Relaxed point defects in GaAlO3 (Pna21)

Each is one defect in a periodic cell, named by the atoms that it adds and removes. Nearby atoms may have rearranged, and its site needn't be the most stable one. Unless it was free, the lattice is the bulk crystal's, which may come from another functional.

Ga in place of one O atom (Al16Ga17O47, charge +4, atomic moments summing to 0.6 μB), loosely relaxed in r2SCAN:
80
Lattice="4.9313 8.5029 0 4.9313 -8.5029 0 4.9313 0 -9.1639" pbc="T T T"
Ga 8.306 -4.503 -9.138
O 14.011 -0.109 -8.359
O 6.63 -1.461 -8.271
O 11.59 -1.434 -8.284
O 9.069 -0.191 -8.255
O 11.446 4.102 -8.34
O 9.146 5.614 -8.258
O 11.48 -4.225 -8.208
O 9.09 -2.906 -8.238
O 11.42 1.49 -8.164
O 9.186 2.776 -8.158
O 9.026 -5.768 -7.977
O 6.652 1.421 -7.964
Ga 8.222 -7.312 -7.363
Ga 8.394 1.207 -7.289
Ga 5.798 2.897 -7.183
Ga 10.727 2.986 -6.907
Al 8.981 -2.942 -6.459
Al 6.56 -1.313 -6.491
Al 11.453 -1.246 -6.516
Al 9.069 5.649 -6.486
O 7.419 5.844 -5.983
O 7.315 -2.82 -5.947
O 9.845 -1.517 -5.896
O 4.913 -1.384 -5.927
O 12.35 0.175 -5.899
O 9.859 -4.347 -5.797
O 7.492 0.07 -5.831
O 9.743 1.597 -5.778
O 7.238 -5.727 -5.68
O 9.816 4.221 -5.729
O 4.911 1.597 -5.626
O 7.244 2.834 -5.615
Ga 6.591 4.626 -4.936
Al 8.833 -5.636 -4.761
Al 6.55 1.275 -4.769
Ga 9.003 -0.35 -4.607
Ga 4.068 -0.25 -4.6
Al 11.398 1.385 -4.625
Al 8.913 2.873 -4.608
Ga 6.559 -3.941 -4.544
O 10.619 0.027 -3.757
O 5.617 -5.658 -3.652
O 8.206 -4.354 -3.681
O 5.696 0.123 -3.7
O 3.186 1.4 -3.674
O 8.089 1.409 -3.661
O 8.054 4.187 -3.592
O 8.158 -1.521 -3.464
O 5.695 -2.773 -3.424
O 3.204 -1.461 -3.45
O 5.776 5.513 -3.401
Ga 6.46 -1.232 -2.703
Ga 8.896 -3.005 -2.588
Ga 4.036 -2.919 -2.589
Ga 6.385 3.802 -2.572
Ga 6.439 7.239 -2.638
Al 5.757 -5.613 -1.872
Al 3.352 1.311 -1.88
Al 8.175 1.266 -1.88
O 4.903 -7.061 -1.336
O 7.341 -0.184 -1.268
O 2.474 2.736 -1.306
O 7.32 2.751 -1.262
O 4.875 -4.205 -1.225
O 2.399 -0.119 -1.237
O 4.972 1.381 -1.23
O 5.01 4.187 -1.194
O 4.995 6.852 -1.234
O 2.532 -2.871 -1.117
O 7.512 -2.879 -1.092
O 4.983 -1.585 -1.14
Al 5.707 2.685 -0.246
Al 5.81 -2.935 -0.077
Al 3.31 -1.438 -0.091
Al 8.313 -1.447 -0.13
Ga 5.721 0.018 -0.093
Al 5.816 5.609 -0.068
Ga 0.859 0.312 -0.036
Ga 3.178 3.993 -0.024

Ga in place of one O atom (Al16Ga17O47, charge -2, atomic moments summing to 0.6 μB), loosely relaxed in r2SCAN:
80
Lattice="4.9313 8.5029 0 4.9313 -8.5029 0 4.9313 0 -9.1639" pbc="T T T"
Al 13.272 -1.383 -9.152
Ga 5.728 0.22 -9.144
Ga 8.28 3.952 -9.131
O 11.575 -4.219 -8.261
O 9.249 -2.83 -8.158
O 6.771 -1.406 -8.151
O 11.624 -1.405 -8.212
O 9.125 -0.08 -8.224
O 9.163 5.656 -8.158
O 9.084 -5.765 -8.113
O 13.971 -0.038 -8.148
O 11.661 4.383 -8.12
O 6.618 1.42 -7.994
O 11.52 1.451 -8.022
O 9.046 2.779 -7.888
Ga 5.807 2.948 -7.27
Ga 10.807 2.996 -7.258
Ga 8.269 -7.187 -7.169
Ga 8.328 1.229 -7.186
Al 9.028 -2.987 -6.412
Al 6.611 -1.3 -6.406
Al 11.487 -1.347 -6.449
Al 9.102 5.57 -6.434
O 7.452 5.723 -6.008
O 9.789 -4.491 -5.92
O 4.976 -1.496 -5.857
O 7.321 -5.885 -5.805
O 7.395 -2.759 -5.836
O 9.851 -1.517 -5.836
O 12.334 0.036 -5.768
O 7.452 0.126 -5.783
O 9.959 4.136 -5.821
O 4.808 1.425 -5.721
O 9.743 1.462 -5.691
O 7.28 2.768 -5.656
Ga 6.716 4.452 -4.765
Al 8.94 -5.677 -4.675
Ga 4.121 -0.226 -4.659
Al 11.429 1.39 -4.69
Ga 6.445 -3.935 -4.602
Ga 9.018 -0.273 -4.567
Al 6.472 1.399 -4.618
Al 9.005 2.79 -4.631
O 7.989 -4.434 -3.781
O 8.396 4.173 -3.76
O 5.68 -5.687 -3.662
O 5.715 0.073 -3.721
O 10.605 0.184 -3.688
O 3.149 1.375 -3.649
O 8.112 1.415 -3.62
O 5.519 2.625 -3.629
O 8 -1.358 -3.464
O 3.451 -1.343 -3.363
O 5.735 -2.802 -3.32
Ga 5.783 5.42 -3.046
Ga 8.566 -2.991 -2.703
Ga 6.596 7.442 -2.671
Ga 3.961 -2.991 -2.607
Ga 6.355 -1.179 -2.577
Al 5.801 -5.577 -1.879
Al 3.364 1.325 -1.876
Al 5.793 3.022 -1.903
Al 8.254 1.312 -1.842
O 4.985 -7.04 -1.321
O 4.999 1.473 -1.31
O 2.524 2.779 -1.323
O 7.449 2.775 -1.319
O 4.952 -4.169 -1.199
O 2.496 -0.068 -1.173
O 7.378 -0.089 -1.186
O 7.506 -2.767 -1.052
O 5.083 -1.465 -1.053
O 2.73 -2.834 -0.952
O 5.004 4.167 -0.815
O 5.038 7.124 -0.827
Ga 3.317 -4.508 -0.027
Al 5.873 -2.882 -0.046
Al 3.422 -1.396 -0.007
Ga 5.784 0.271 -0.024
Al 5.857 5.636 -0.007

Al in place of one O atom (Al17Ga16O47, charge +1), loosely relaxed in r2SCAN:
80
Lattice="4.9313 8.5029 0 4.9313 -8.5029 0 4.9313 0 -9.1639" pbc="T T T"
Ga 8.212 -4.544 -9.145
Al 10.74 5.599 -9.111
Ga 5.667 0.251 -9.045
O 11.476 -1.389 -8.445
O 11.547 -4.17 -8.252
O 9.13 -2.869 -8.216
O 9.101 -0.131 -8.222
O 13.884 -0.099 -8.155
O 11.524 4.23 -8.21
O 9.108 5.606 -8.214
O 9.071 -5.79 -8.064
O 6.691 -1.444 -8.14
O 9.068 2.767 -8.013
O 6.575 1.435 -7.944
O 11.419 1.135 -7.785
Ga 8.303 1.252 -7.227
Ga 5.842 3.01 -7.223
Ga 8.348 -7.194 -7.115
Ga 10.733 2.921 -7.135
Al 11.384 -0.725 -6.859
Al 9.104 -2.971 -6.444
Al 6.612 -1.344 -6.381
Al 8.987 5.66 -6.446
O 7.4 6.289 -6.167
O 9.775 -4.501 -5.906
O 7.465 -2.777 -5.857
O 4.979 -1.473 -5.834
O 10 -1.474 -5.838
O 7.468 0.097 -5.785
O 9.838 4.189 -5.766
O 7.26 -5.724 -5.659
O 12.381 0.208 -5.691
O 4.826 1.435 -5.615
O 9.768 1.483 -5.649
O 7.292 2.743 -5.62
Al 8.961 -5.656 -4.634
Ga 6.622 -3.983 -4.591
Ga 4.137 -0.264 -4.574
Ga 8.987 -0.181 -4.573
Al 6.491 1.326 -4.613
Al 11.454 1.402 -4.576
Al 8.997 2.87 -4.61
Al 6.531 6.575 -4.626
Ga 6.58 4.258 -4.462
O 10.748 -0.135 -3.796
O 8.295 -4.278 -3.686
O 5.697 -5.716 -3.605
O 5.745 -0.008 -3.633
O 3.19 1.402 -3.583
O 8.144 1.369 -3.617
O 5.649 2.767 -3.575
O 3.078 -1.56 -3.546
O 8.239 -1.46 -3.463
O 8.266 4.057 -3.5
O 5.718 -2.855 -3.421
Ga 9.313 -2.918 -2.854
Ga 4.023 -2.981 -2.577
Ga 6.568 -1.397 -2.612
Ga 6.274 7.159 -2.266
Al 5.747 -5.587 -1.826
Al 3.241 1.299 -1.817
Al 8.231 1.301 -1.838
Al 5.742 2.914 -1.792
O 4.963 -7.095 -1.32
O 7.335 -0.103 -1.256
O 4.894 1.462 -1.287
O 2.465 2.775 -1.277
O 4.857 -4.202 -1.168
O 4.885 -1.58 -1.205
O 2.4 -0.124 -1.16
O 7.37 2.699 -1.215
O 4.923 4.373 -1.213
O 2.481 -2.771 -1.059
O 7.434 -2.746 -1.125
O 5.005 7.121 -0.832
Ga 5.717 0.223 -0.161
Al 5.809 -2.901 -0.108
Al 8.243 -1.416 -0.067
Al 3.341 -1.429 -0.021
Ga 3.292 4.022 -0.043

Al in place of one O atom (Al17Ga16O47, charge +3), loosely relaxed in r2SCAN:
80
Lattice="4.9313 8.5029 0 4.9313 -8.5029 0 4.9313 0 -9.1639" pbc="T T T"
O 6.655 -1.443 -8.263
O 11.621 -1.429 -8.252
O 14.028 -0.09 -8.34
O 11.478 4.121 -8.342
O 9.17 5.616 -8.25
O 11.515 -4.209 -8.244
O 9.12 -2.872 -8.25
O 9.078 -0.148 -8.232
O 11.478 1.517 -8.165
O 9.229 2.799 -8.167
O 9.05 -5.761 -8.064
O 6.664 1.439 -8.025
Ga 8.293 -7.275 -7.294
Ga 8.376 1.264 -7.253
Ga 5.806 2.911 -7.252
Ga 10.787 2.979 -6.905
Al 8.991 -2.912 -6.475
Al 6.565 -1.274 -6.478
Al 11.487 -1.284 -6.467
Al 9.063 5.625 -6.47
O 7.332 -2.783 -5.952
O 9.86 -4.342 -5.905
O 9.858 -1.501 -5.881
O 4.912 -1.401 -5.931
O 12.374 0.153 -5.88
O 7.411 5.773 -5.933
O 7.489 0.11 -5.82
O 9.81 1.602 -5.769
O 7.313 -5.724 -5.676
O 4.9 1.574 -5.721
O 7.365 2.79 -5.747
O 9.863 4.22 -5.725
Ga 6.547 4.484 -4.916
Al 9 -5.609 -4.673
Al 6.53 1.399 -4.716
Ga 6.605 -3.934 -4.556
Ga 9.017 -0.293 -4.612
Ga 4.101 -0.246 -4.609
Al 11.46 1.403 -4.625
Al 8.956 2.884 -4.611
O 10.656 0.049 -3.757
O 5.664 -5.641 -3.652
O 8.238 -4.301 -3.696
O 5.721 0.134 -3.717
O 3.238 1.407 -3.665
O 8.135 1.423 -3.669
O 8.067 4.157 -3.553
O 5.731 -2.761 -3.428
O 8.193 -1.476 -3.45
O 3.249 -1.449 -3.444
O 5.836 5.523 -3.34
Ga 6.482 -1.208 -2.699
Ga 6.474 7.251 -2.657
Ga 8.944 -2.967 -2.601
Ga 4.059 -2.93 -2.619
Al 6.393 3.84 -2.597
Al 5.789 -5.598 -1.875
Al 3.392 1.319 -1.875
Al 8.18 1.307 -1.883
O 4.916 -7.04 -1.35
O 7.365 -0.152 -1.252
O 2.514 2.758 -1.323
O 7.3 2.805 -1.337
O 4.911 -4.181 -1.236
O 2.427 -0.107 -1.244
O 4.999 1.38 -1.207
O 5.086 4.196 -1.234
O 5.025 6.888 -1.204
O 2.571 -2.849 -1.105
O 7.554 -2.849 -1.094
O 5.026 -1.551 -1.128
Al 5.744 2.704 -0.257
Al 5.839 -2.91 -0.084
Al 3.34 -1.404 -0.083
Al 8.337 -1.421 -0.115
Ga 0.859 0.305 -0.056
Al 5.847 5.627 -0.065
Ga 3.389 -4.467 -0.004
Ga 5.75 0.04 -0.044
Ga 3.223 4.013 -0.038

Al in place of one O atom (Al17Ga16O47, charge +5), loosely relaxed in r2SCAN:
80
Lattice="4.9313 8.5029 0 4.9313 -8.5029 0 4.9313 0 -9.1639" pbc="T T T"
Ga 8.093 3.997 -9.163
Ga 8.37 -4.532 -9.065
O 14.041 -0.118 -8.37
O 6.667 -1.461 -8.27
O 11.61 -1.424 -8.311
O 9.113 -0.189 -8.273
O 11.478 4.119 -8.347
O 9.151 5.609 -8.251
O 11.472 -4.22 -8.188
O 9.094 -2.904 -8.241
O 11.438 1.511 -8.226
O 9.212 2.79 -8.205
O 9.057 -5.797 -7.931
O 6.688 1.433 -7.949
Ga 13.13 1.163 -7.417
Ga 8.44 1.203 -7.315
Ga 5.829 2.89 -7.139
Ga 10.72 3.006 -6.939
Al 9.006 -2.936 -6.453
Al 6.584 -1.315 -6.488
Al 11.475 -1.237 -6.54
Al 9.084 5.667 -6.475
O 7.338 -2.822 -5.952
O 7.436 5.862 -5.979
O 9.877 -1.514 -5.904
O 4.935 -1.367 -5.929
O 12.363 0.192 -5.927
O 9.88 -4.339 -5.774
O 7.529 0.065 -5.843
O 9.744 1.621 -5.802
O 7.229 -5.711 -5.704
O 9.814 4.231 -5.723
O 4.965 1.616 -5.581
O 7.233 2.872 -5.537
Ga 6.618 4.654 -4.921
Al 8.815 -5.643 -4.815
Al 6.598 1.243 -4.786
Al 11.404 1.4 -4.65
Ga 6.596 -3.965 -4.57
Ga 9.035 -0.351 -4.626
Ga 4.092 -0.228 -4.605
Al 8.92 2.894 -4.588
O 10.637 0.05 -3.775
O 5.631 -5.642 -3.657
O 8.244 -4.388 -3.69
O 5.734 0.118 -3.705
O 3.193 1.399 -3.697
O 8.111 1.411 -3.67
O 8.255 -1.549 -3.468
O 8.047 4.212 -3.519
O 5.797 -2.755 -3.449
O 3.222 -1.45 -3.448
O 5.843 5.45 -3.369
Ga 6.569 -1.212 -2.748
Ga 8.939 -3.066 -2.585
Ga 4.179 -2.841 -2.617
Ga 6.447 7.301 -2.643
Al 6.745 4.326 -2.23
Al 5.779 -5.594 -1.876
Al 3.37 1.327 -1.901
Al 8.182 1.318 -1.892
O 4.91 -7.029 -1.326
O 7.373 -0.166 -1.292
O 4.996 1.385 -1.279
O 2.499 2.754 -1.311
O 7.336 2.838 -1.327
O 5.138 4.217 -1.267
O 4.891 -4.187 -1.222
O 4.98 -1.598 -1.153
O 2.421 -0.107 -1.236
O 5.041 6.863 -1.229
O 2.522 -2.894 -1.147
O 7.551 -2.89 -1.095
Al 5.726 2.704 -0.321
Al 8.337 -1.438 -0.157
Al 5.828 -2.924 -0.072
Al 3.335 -1.423 -0.09
Ga 5.742 0.031 -0.139
Ga 0.879 0.341 -0.038
Al 5.807 5.641 -0.003

Al in place of one O atom (Al17Ga16O47, charge -1), loosely relaxed in r2SCAN:
80
Lattice="4.9313 8.5029 0 4.9313 -8.5029 0 4.9313 0 -9.1639" pbc="T T T"
Ga 8.156 3.957 -9.123
Al 10.665 5.588 -9.119
O 11.518 -1.361 -8.25
O 11.484 -4.217 -8.214
O 9.1 -2.859 -8.234
O 6.687 -1.45 -8.186
O 9.039 -0.123 -8.247
O 13.917 -0.073 -8.212
O 9.015 -5.783 -8.098
O 11.548 4.334 -8.101
O 9.088 5.647 -8.142
O 6.558 1.351 -7.996
O 11.446 1.433 -7.991
O 8.967 2.793 -7.882
Ga 5.765 2.874 -7.287
Ga 8.231 -7.231 -7.212
Ga 8.295 1.23 -7.214
Ga 10.698 2.966 -7.178
Al 8.982 -2.936 -6.484
Al 11.486 -1.221 -6.491
Al 6.599 -1.265 -6.429
Al 9.09 5.633 -6.411
O 7.43 5.845 -6.078
O 9.768 -4.443 -5.975
O 7.388 -2.72 -5.858
O 9.87 -1.511 -5.877
O 4.963 -1.412 -5.9
O 7.496 0.139 -5.788
O 12.35 0.143 -5.787
O 7.293 -5.73 -5.718
O 4.834 1.465 -5.702
O 9.756 1.577 -5.68
O 9.876 4.218 -5.702
O 7.274 2.827 -5.613
Ga 6.448 4.616 -5.02
Al 11.431 1.47 -4.677
Al 8.983 -5.682 -4.629
Ga 6.635 -4.008 -4.621
Ga 4.226 -0.182 -4.616
Ga 9.064 -0.197 -4.626
Al 6.526 1.432 -4.57
Al 8.946 2.96 -4.56
O 8.249 -4.321 -3.745
O 5.91 -0.017 -3.716
O 10.632 0.235 -3.717
O 5.692 -5.601 -3.629
O 3.161 1.401 -3.645
O 8.151 1.472 -3.609
O 5.531 2.585 -3.555
O 5.952 -2.773 -3.43
O 8.442 -1.473 -3.429
O 3.509 -1.326 -3.399
O 8.352 4.28 -3.367
Ga 9.332 -3.067 -2.778
Al 6.767 5.06 -2.811
Ga 6.514 7.361 -2.849
Ga 4.362 -2.791 -2.567
Ga 6.772 -1.311 -2.64
Al 3.245 1.252 -1.865
Al 5.754 -5.569 -1.849
Al 8.195 1.343 -1.833
Al 5.609 2.868 -1.802
O 4.919 -7.032 -1.316
O 4.873 1.357 -1.274
O 2.459 2.726 -1.294
O 7.306 2.759 -1.288
O 4.927 -4.168 -1.159
O 2.387 -0.146 -1.203
O 7.337 -0.091 -1.221
O 2.48 -2.963 -1.054
O 4.922 -1.579 -1.098
O 7.4 -2.725 -1.044
O 4.955 7.022 -0.894
O 4.853 4.136 -0.83
Al 3.305 -1.42 -0.068
Ga 3.229 -4.525 -0.006
Al 5.813 -2.884 -0.042
Al 8.273 -1.432 -0.023
Ga 0.742 0.164 -0.046
Ga 5.723 0.219 -0.016

Al in place of one O atom (Al17Ga16O47, charge -3), loosely relaxed in r2SCAN:
80
Lattice="4.9313 8.5029 0 4.9313 -8.5029 0 4.9313 0 -9.1639" pbc="T T T"
Al 8.177 -1.424 -9.099
Al 10.596 5.565 -9.078
Ga 8.183 -4.466 -8.989
O 11.523 -4.198 -8.212
O 11.52 -1.368 -8.219
O 9.011 -0.082 -8.229
O 13.885 -0.105 -8.182
O 9 -5.854 -8.123
O 9.119 -2.864 -8.102
O 6.626 -1.428 -8.068
O 11.431 1.418 -8.062
O 9.031 5.646 -8.112
O 6.487 1.35 -8.045
O 11.477 4.289 -8.044
O 8.95 2.759 -7.918
Ga 5.774 2.889 -7.318
Ga 8.185 -7.249 -7.228
Ga 8.186 1.239 -7.242
Ga 10.663 2.905 -7.173
Al 11.491 -1.232 -6.476
Al 9.057 5.578 -6.395
Al 9.049 -2.95 -6.332
Al 6.591 -1.314 -6.334
O 9.716 -4.569 -6.052
O 9.856 -1.417 -5.925
O 7.435 5.866 -5.932
O 7.247 -5.722 -5.759
O 7.407 -2.751 -5.796
O 4.934 -1.484 -5.825
O 7.52 0.096 -5.804
O 12.338 0.146 -5.781
O 7.238 2.654 -5.801
O 4.798 1.392 -5.734
O 9.796 1.551 -5.692
O 9.876 4.18 -5.732
Ga 6.453 4.592 -4.877
Al 8.976 -5.652 -4.688
Ga 4.27 -0.107 -4.708
Al 11.439 1.501 -4.656
Al 8.948 2.871 -4.691
Ga 9.123 -0.192 -4.603
Al 6.561 1.363 -4.621
Ga 6.647 -4.023 -4.537
O 7.972 4.035 -3.853
O 8.356 -4.24 -3.772
O 6.025 -0.119 -3.775
O 10.693 0.246 -3.678
O 8.177 1.411 -3.653
O 3.091 1.67 -3.699
O 5.563 2.546 -3.68
O 5.621 -5.551 -3.616
O 5.917 -2.736 -3.41
O 8.631 -1.543 -3.441
Ga 5.007 5.41 -3.208
O 3.556 -0.562 -3.116
Ga 6.571 7.301 -2.787
Ga 4.258 -2.344 -2.667
Ga 6.989 -1.43 -2.646
Al 7.326 4.818 -2.402
Al 3.285 1.083 -2.021
Al 8.14 1.393 -1.865
Al 5.548 3.017 -1.941
Al 5.719 -5.588 -1.814
O 4.893 1.431 -1.361
O 7.333 2.936 -1.424
O 4.855 -7.056 -1.333
O 2.435 2.616 -1.329
O 7.332 -0.065 -1.248
O 2.322 -0.167 -1.103
O 4.896 -4.248 -1.029
O 7.308 -2.667 -1.049
O 4.867 -1.514 -0.971
O 4.778 4.192 -0.863
O 4.932 7.007 -0.859
O 2.4 -2.928 -0.731
Ga 5.66 0.213 -0.089
Al 5.765 -2.892 -0.041
Al 8.242 -1.452 -0.006
Ga 0.689 0.141 -0.049
Ga 3.181 3.861 -0.047

Al in place of one O atom (Al17Ga16O47, charge +2, atomic moments summing to 0.8 μB), loosely relaxed in r2SCAN:
80
Lattice="4.9313 8.5029 0 4.9313 -8.5029 0 4.9313 0 -9.1639" pbc="T T T"
Al 10.73 -2.808 -9.158
Al 8.283 -1.387 -9.129
Al 13.154 -1.377 -9.118
Ga 5.667 0.264 -9.071
Al 10.719 5.652 -9.148
O 11.53 -4.149 -8.252
O 11.522 4.294 -8.272
O 9.117 -2.842 -8.171
O 11.465 -1.289 -8.231
O 9.092 5.627 -8.18
O 6.694 -1.422 -8.137
O 9.162 -0.074 -8.079
O 13.923 -0.058 -8.147
O 9.019 -5.758 -8.019
O 6.544 1.459 -7.962
O 9.034 2.83 -8.027
O 11.392 1.284 -7.913
Ga 5.802 3.027 -7.288
Ga 8.21 1.369 -7.174
Ga 10.742 2.989 -7.235
Ga 8.286 -7.227 -7.111
Al 10.696 -0.196 -6.982
Al 9.105 -2.988 -6.407
Al 6.567 -1.384 -6.379
Al 8.96 5.521 -6.401
O 9.885 -4.5 -5.855
O 7.445 -2.819 -5.85
O 4.911 -1.55 -5.833
O 9.978 -1.489 -5.822
O 7.446 0.042 -5.763
O 12.171 -0.024 -5.785
O 9.921 4.091 -5.772
O 7.351 5.621 -5.751
O 7.328 -5.886 -5.726
O 9.821 1.298 -5.729
O 4.804 1.321 -5.596
O 7.36 2.655 -5.649
Al 6.683 6.996 -4.845
Al 8.974 -5.738 -4.647
Ga 6.617 -4.001 -4.563
Al 6.53 1.294 -4.598
Al 11.46 1.364 -4.591
Al 8.986 2.847 -4.612
Ga 4.279 -0.292 -4.509
Ga 8.95 -0.249 -4.522
Ga 6.546 4.333 -4.523
O 10.734 -0.121 -3.753
O 8.281 -4.365 -3.724
O 5.687 -5.732 -3.643
O 3.114 -1.492 -3.557
O 5.877 -0.082 -3.587
O 3.187 1.322 -3.605
O 8.201 1.35 -3.618
O 5.67 2.689 -3.612
O 8.206 4.111 -3.59
O 5.714 -2.877 -3.376
O 8.368 -1.606 -3.422
Ga 9.566 -3.062 -3.088
Ga 3.988 -2.978 -2.577
Ga 6.708 -1.512 -2.562
Ga 6.357 7.204 -2.26
Al 5.742 -5.533 -1.843
Al 3.234 1.341 -1.825
Al 8.259 1.314 -1.828
Al 5.756 2.939 -1.834
O 4.985 -7.045 -1.315
O 4.885 1.506 -1.299
O 7.386 2.727 -1.259
O 2.466 2.832 -1.322
O 4.93 4.426 -1.291
O 4.834 -4.151 -1.171
O 7.393 -0.109 -1.247
O 2.529 -2.713 -1.085
O 4.908 -1.471 -1.094
O 2.44 -0.072 -1.1
O 7.362 -2.678 -1.014
O 5.004 7.131 -0.855
Ga 5.742 0.199 -0.312
Ga 3.267 4.083 -0.086
Ga 3.285 -4.532 0

Al in place of one O atom (Al17Ga16O47, charge +4, atomic moments summing to 0.4 μB), relaxed in r2SCAN:
80
Lattice="4.9313 8.5029 0 4.9313 -8.5029 0 4.9313 0 -9.1639" pbc="T T T"
Ga 8.346 -4.514 -9.112
O 9.093 -2.895 -8.26
O 6.666 -1.47 -8.274
O 11.609 -1.432 -8.279
O 9.09 -0.178 -8.254
O 14.031 -0.104 -8.349
O 11.474 4.118 -8.337
O 11.491 -4.216 -8.221
O 11.458 1.513 -8.192
O 9.216 2.789 -8.188
O 9.148 5.612 -8.238
O 9.064 -5.787 -8.003
O 6.677 1.426 -7.994
Ga 8.247 -7.307 -7.345
Ga 8.409 1.224 -7.287
Ga 5.826 2.897 -7.2
Ga 10.751 2.986 -6.926
Al 8.997 -2.926 -6.472
Al 6.568 -1.299 -6.489
Al 11.482 -1.277 -6.495
Al 9.055 5.636 -6.46
O 7.335 -2.802 -5.957
O 9.86 -1.506 -5.901
O 4.917 -1.394 -5.931
O 12.367 0.164 -5.901
O 7.406 5.794 -5.933
O 9.863 -4.347 -5.846
O 7.503 0.085 -5.834
O 9.775 1.608 -5.789
O 7.278 -5.723 -5.695
O 4.928 1.584 -5.665
O 7.3 2.829 -5.653
O 9.843 4.221 -5.725
Ga 6.558 4.537 -4.88
Al 6.566 1.317 -4.761
Al 8.901 -5.628 -4.747
Ga 6.604 -3.948 -4.571
Ga 9.028 -0.319 -4.625
Ga 4.099 -0.236 -4.613
Al 11.435 1.405 -4.642
Al 8.939 2.892 -4.601
O 10.645 0.061 -3.771
O 5.652 -5.639 -3.659
O 8.24 -4.338 -3.697
O 5.727 0.134 -3.712
O 3.218 1.405 -3.682
O 8.121 1.423 -3.673
O 8.235 -1.502 -3.454
O 8.087 4.207 -3.532
O 5.785 -2.743 -3.448
O 3.245 -1.437 -3.439
O 5.836 5.543 -3.354
Ga 6.538 -1.196 -2.73
Ga 6.459 7.294 -2.661
Ga 8.94 -3.017 -2.592
Ga 4.153 -2.866 -2.622
Al 6.658 4.222 -2.331
Al 5.787 -5.599 -1.88
Al 3.387 1.319 -1.889
Al 8.173 1.318 -1.891
O 4.911 -7.037 -1.346
O 7.362 -0.156 -1.269
O 2.509 2.75 -1.319
O 7.326 2.825 -1.317
O 4.907 -4.185 -1.233
O 2.509 -2.946 -1.169
O 2.425 -0.119 -1.242
O 4.999 1.373 -1.237
O 5.102 4.222 -1.236
O 5.031 6.886 -1.2
O 7.55 -2.868 -1.094
O 4.986 -1.586 -1.145
Al 5.732 2.702 -0.297
Al 5.834 -2.922 -0.085
Al 3.335 -1.419 -0.091
Al 8.333 -1.428 -0.132
Ga 5.746 0.036 -0.078
Ga 0.859 0.32 -0.055
Ga 3.192 4.002 -0.019
Al 5.807 5.629 -0.018

Al in place of one O atom (Al17Ga16O47, charge -2, atomic moments summing to 0.6 μB), loosely relaxed in r2SCAN:
80
Lattice="4.9313 8.5029 0 4.9313 -8.5029 0 4.9313 0 -9.1639" pbc="T T T"
Al 8.182 -1.417 -9.088
Al 10.62 5.608 -9.085
Ga 8.19 -4.468 -8.97
O 11.539 -4.196 -8.242
O 11.526 -1.379 -8.2
O 9.02 -0.094 -8.195
O 13.889 -0.101 -8.169
O 9.012 -5.825 -8.069
O 9.114 -2.87 -8.105
O 6.618 -1.441 -8.07
O 11.446 1.429 -8.067
O 11.441 4.266 -8.113
O 9.031 5.608 -8.145
O 6.492 1.365 -8.031
O 8.973 2.778 -8.007
Ga 8.197 1.267 -7.258
Ga 5.805 2.919 -7.314
Ga 8.189 -7.245 -7.216
Ga 10.659 2.905 -7.179
Al 11.49 -1.266 -6.45
Al 9.014 5.547 -6.405
Al 9.023 -2.957 -6.348
Al 6.564 -1.321 -6.332
O 9.79 -4.522 -5.997
O 9.866 -1.476 -5.871
O 7.389 5.804 -5.883
O 7.262 -5.724 -5.764
O 7.381 -2.772 -5.816
O 4.897 -1.505 -5.835
O 7.508 0.087 -5.812
O 12.339 0.13 -5.781
O 7.254 2.656 -5.797
O 9.871 4.161 -5.752
O 4.809 1.404 -5.708
O 9.795 1.539 -5.718
Ga 6.437 4.515 -4.779
Al 8.969 -5.648 -4.68
Ga 4.249 -0.111 -4.713
Al 11.447 1.487 -4.657
Al 8.959 2.848 -4.703
Ga 9.111 -0.187 -4.623
Al 6.552 1.351 -4.637
Ga 6.63 -4.026 -4.537
O 8.352 -4.225 -3.773
O 5.991 -0.108 -3.766
O 8.012 4.006 -3.835
O 10.689 0.223 -3.691
O 8.173 1.394 -3.659
O 3.099 1.673 -3.696
O 5.583 2.58 -3.663
O 5.628 -5.567 -3.627
O 5.916 -2.73 -3.411
O 8.59 -1.516 -3.442
Ga 4.913 5.477 -3.199
O 3.517 -0.559 -3.117
Ga 4.27 -2.286 -2.683
Ga 6.519 7.308 -2.698
Ga 6.957 -1.405 -2.638
Al 7.444 4.779 -2.373
Al 3.273 1.084 -2.017
Al 8.164 1.373 -1.874
Al 5.582 2.914 -1.911
Al 5.727 -5.579 -1.819
O 7.342 2.927 -1.434
O 4.867 -7.046 -1.323
O 4.885 1.4 -1.337
O 2.45 2.641 -1.343
O 7.333 -0.064 -1.237
O 7.315 -2.667 -1.051
O 2.322 -0.154 -1.077
O 4.797 4.305 -1.118
O 4.872 -4.25 -1.038
O 4.875 -1.507 -0.964
O 4.93 7.036 -0.855
O 2.413 -2.925 -0.742
Ga 5.668 0.197 -0.051
Ga 3.215 3.93 -0.116
Al 5.764 -2.899 -0.046
Al 8.236 -1.434 -0.006
Ga 0.689 0.169 -0.022
